Relaxed structures: P4/nmm AgLaOS(001) on I4/mmm Ca4Bi2O(001)

5 cells of AgLaOS(001) on 4 of Ca4Bi2O(001), with [2-10] along [010]; the film is strained by +4.2% and +4.2% in the plane and −5.1% along its normal. The learned potential PET-MAD placed the film on the substrate, for up to three pairs of terminations. DFT then relaxed up to 6 Å on each side of the interface, with the rest of the substrate held and the rest of the film rigid, and the same atoms of each slab alone.

The interface (20 Ag, 24 Bi, 48 Ca, 20 La, 32 O and 20 S atoms), relaxed in r2SCAN+rVV10:
164
Lattice="9.4436 0 0 0 9.4436 0 0 0 53.76" pbc="T T F"
Ca 4.719 0 6.834
Ca 9.441 0 6.834
Ca 4.719 4.722 6.834
Ca 9.441 4.722 6.834
Bi 2.355 2.361 6.978
Bi 7.077 2.361 6.978
Bi 2.355 7.083 6.978
Bi 7.077 7.083 6.978
O 4.721 4.72 9.296
O 9.442 4.72 9.296
O 4.721 9.442 9.296
O 9.442 9.442 9.296
Ca 2.358 -0.001 9.359
Ca 7.08 -0.001 9.359
Ca 0 2.36 9.361
Ca 4.721 2.36 9.361
Ca 2.358 4.721 9.359
Ca 7.08 4.721 9.359
Ca 0 7.082 9.361
Ca 4.721 7.082 9.361
Bi 2.361 2.361 11.678
Bi 7.083 2.361 11.678
Bi 2.361 7.083 11.678
Bi 7.083 7.083 11.678
Ca 0 0 12.05
Ca 4.722 0 12.05
Ca 0 4.722 12.05
Ca 4.722 4.722 12.05
Ca 2.361 2.361 14.908
Ca 7.083 2.361 14.908
Ca 2.361 7.083 14.908
Ca 7.083 7.083 14.908
Bi 0 0 15.279
Bi 4.722 0 15.279
Bi 0 4.722 15.279
Bi 4.722 4.722 15.279
Ca 2.361 0 17.595
Ca 7.083 0 17.595
Ca 0 2.361 17.595
O 2.361 2.361 17.595
Ca 4.722 2.361 17.595
O 7.083 2.361 17.595
Ca 2.361 4.722 17.595
Ca 7.083 4.722 17.595
Ca 0 7.083 17.595
O 2.361 7.083 17.595
Ca 4.722 7.083 17.595
O 7.083 7.083 17.595
Bi 0 0 19.912
Bi 4.722 0 19.912
Bi 0 4.722 19.912
Bi 4.722 4.722 19.912
Ca 2.361 2.361 20.283
Ca 7.083 2.361 20.283
Ca 2.361 7.083 20.283
Ca 7.083 7.083 20.283
Ca 0 0 23.141
Ca 4.722 0 23.141
Ca 0 4.722 23.141
Ca 4.722 4.722 23.141
Bi 2.361 2.361 23.512
Bi 7.083 2.361 23.512
Bi 2.361 7.083 23.512
Bi 7.083 7.083 23.512
O 4.73 0 25.515
O 9.439 0.001 25.491
O 4.726 4.725 25.483
Ca 0.029 2.292 25.747
Ca 2.436 4.726 25.728
Ca 9.39 7.151 25.741
Ca 2.376 0.01 25.797
Ca 4.73 2.349 25.813
Ca 7.015 4.721 25.767
O 9.437 4.717 25.813
Ca 4.726 7.094 25.815
Ca 7.069 9.437 25.841
Bi 2.197 7.132 28.024
Bi 7.182 2.348 28.129
Bi 2.498 2.405 28.113
Ca 0.084 4.721 28.12
Bi 6.929 7.032 28.211
Ca 0.218 0.123 29.475
Ca 4.842 4.669 29.52
Ca 4.088 8.833 29.77
Ag 7.839 3.848 30.472
Ag 1.991 6.005 30.531
Ag 8.509 6.659 30.45
Ag 6.802 1.164 30.615
Ag 1.435 3.02 30.584
S 2.179 0.684 31.611
S 4.176 6.721 31.711
S 7.981 8.824 31.837
S 5.682 3.183 31.852
S 0.239 4.835 31.941
La 3.119 4.037 33.448
La 6.807 5.895 33.426
La 1.19 7.83 33.423
La 4.936 0.235 33.458
La 8.742 2.088 33.463
O 0.254 0.238 34.614
O 6.845 1.174 34.576
O 4.006 2.111 34.575
O 1.196 3.041 34.552
O 7.786 4 34.579
O 4.962 4.963 34.62
O 2.138 5.897 34.567
O 8.727 6.841 34.562
O 5.899 7.789 34.566
O 3.079 8.727 34.588
La 2.128 1.177 35.73
La 5.905 3.066 35.73
La 0.239 4.954 35.73
La 4.017 6.843 35.73
La 7.794 8.732 35.73
S 4.96 0.227 37.221
S 8.737 2.115 37.221
S 3.071 4.004 37.221
S 6.848 5.893 37.221
S 1.182 7.781 37.221
Ag 0.238 0.232 38.86
Ag 6.851 1.175 38.863
Ag 4.016 2.12 38.86
Ag 1.184 3.064 38.863
Ag 7.793 4.009 38.86
Ag 4.962 4.953 38.863
Ag 2.127 5.898 38.86
Ag 8.739 6.841 38.863
Ag 5.904 7.787 38.86
Ag 3.073 8.73 38.863
S 2.127 1.173 40.504
S 5.905 3.061 40.504
S 0.239 4.95 40.504
S 4.016 6.839 40.504
S 7.794 8.727 40.504
La 4.959 0.231 42.004
La 8.737 2.12 42.004
La 3.07 4.008 42.004
La 6.848 5.897 42.004
La 1.182 7.786 42.004
O 6.846 1.173 43.141
O 1.179 3.062 43.141
O 4.957 4.951 43.141
O 8.734 6.84 43.141
O 3.068 8.728 43.141
O 0.236 0.228 43.174
O 4.014 2.117 43.174
O 7.791 4.005 43.174
O 2.125 5.894 43.174
O 5.902 7.783 43.174
La 2.127 1.176 44.264
La 5.905 3.065 44.264
La 0.238 4.954 44.264
La 4.016 6.843 44.264
La 7.793 8.731 44.264
S 4.954 0.214 45.924
S 8.731 2.103 45.924
S 3.065 3.991 45.924
S 6.843 5.88 45.924
S 1.177 7.769 45.924
Ag 0.236 0.216 46.953
Ag 4.013 2.105 46.953
Ag 7.791 3.993 46.953
Ag 2.124 5.882 46.953
Ag 5.902 7.771 46.953

The strained slab of P4/nmm AgLaOS(001) alone (20 Ag, 20 La, 20 O and 20 S atoms), relaxed in r2SCAN+rVV10:
80
Lattice="9.4436 0 0 0 9.4436 0 0 0 30.72" pbc="T T F"
S 0.491 4.873 6.535
Ag 8.02 3.972 7.705
Ag 8.912 6.724 7.694
Ag 2.265 5.86 7.845
Ag 1.317 3.02 7.851
Ag 7.08 1.017 8.138
S 6.16 3.105 8.869
S 7.941 8.423 9.004
S 2.105 1.325 9.273
S 3.899 6.781 9.26
La 4.902 0.214 10.621
La 6.783 5.928 10.627
La 1.231 7.851 10.64
La 8.779 2.085 10.707
La 3.123 4.005 10.674
O 7.824 4.027 11.725
O 8.743 6.823 11.714
O 6.853 1.13 11.752
O 4.08 2.127 11.804
O 1.181 3.123 11.809
O 4.989 4.929 11.829
O 2.088 5.887 11.791
O 5.878 7.788 11.786
O 3.074 8.769 11.839
O 0.24 0.224 11.86
La 2.132 1.181 12.94
La 5.91 3.07 12.94
La 0.244 4.958 12.94
La 4.021 6.847 12.94
La 7.799 8.736 12.94
S 4.964 0.231 14.431
S 8.742 2.119 14.431
S 3.076 4.008 14.431
S 6.853 5.897 14.431
S 1.187 7.785 14.431
Ag 0.243 0.236 16.07
Ag 6.855 1.179 16.073
Ag 4.02 2.124 16.07
Ag 1.189 3.068 16.073
Ag 7.798 4.013 16.07
Ag 4.967 4.957 16.073
Ag 2.131 5.902 16.07
Ag 8.744 6.845 16.073
Ag 5.909 7.79 16.07
Ag 3.078 8.734 16.073
S 2.132 1.177 17.714
S 5.91 3.065 17.714
S 0.243 4.954 17.714
S 4.021 6.843 17.714
S 7.798 8.731 17.714
La 4.964 0.235 19.214
La 8.741 2.124 19.214
La 3.075 4.012 19.214
La 6.852 5.901 19.214
La 1.186 7.79 19.214
O 0.241 0.232 20.385
O 6.85 1.177 20.351
O 4.018 2.121 20.385
O 1.184 3.066 20.351
O 7.796 4.009 20.385
O 4.962 4.955 20.351
O 2.13 5.898 20.385
O 8.739 6.843 20.351
O 5.907 7.787 20.385
O 3.073 8.732 20.351
La 2.132 1.18 21.474
La 5.909 3.069 21.474
La 0.243 4.958 21.474
La 4.021 6.847 21.474
La 7.798 8.735 21.474
S 4.958 0.218 23.134
S 8.736 2.107 23.134
S 3.07 3.995 23.134
S 6.847 5.884 23.134
S 1.181 7.773 23.134
Ag 0.24 0.22 24.163
Ag 4.018 2.109 24.163
Ag 7.795 3.997 24.163
Ag 2.129 5.886 24.163
Ag 5.906 7.775 24.163
